Relaxed crystal structures

Ba3WO6 (Fm-3m), relaxed in r2SCAN:
{"group": "Fm-3m", "cell": {"a": 8.853}, "sites": [["Ba", "4a", 0, 0, 0], ["Ba", "8c", 0.25, 0.25, 0.25], ["W", "4b", 0.5, 0.5, 0.5], ["O", "24e", 0.2831, 0, 0]]}
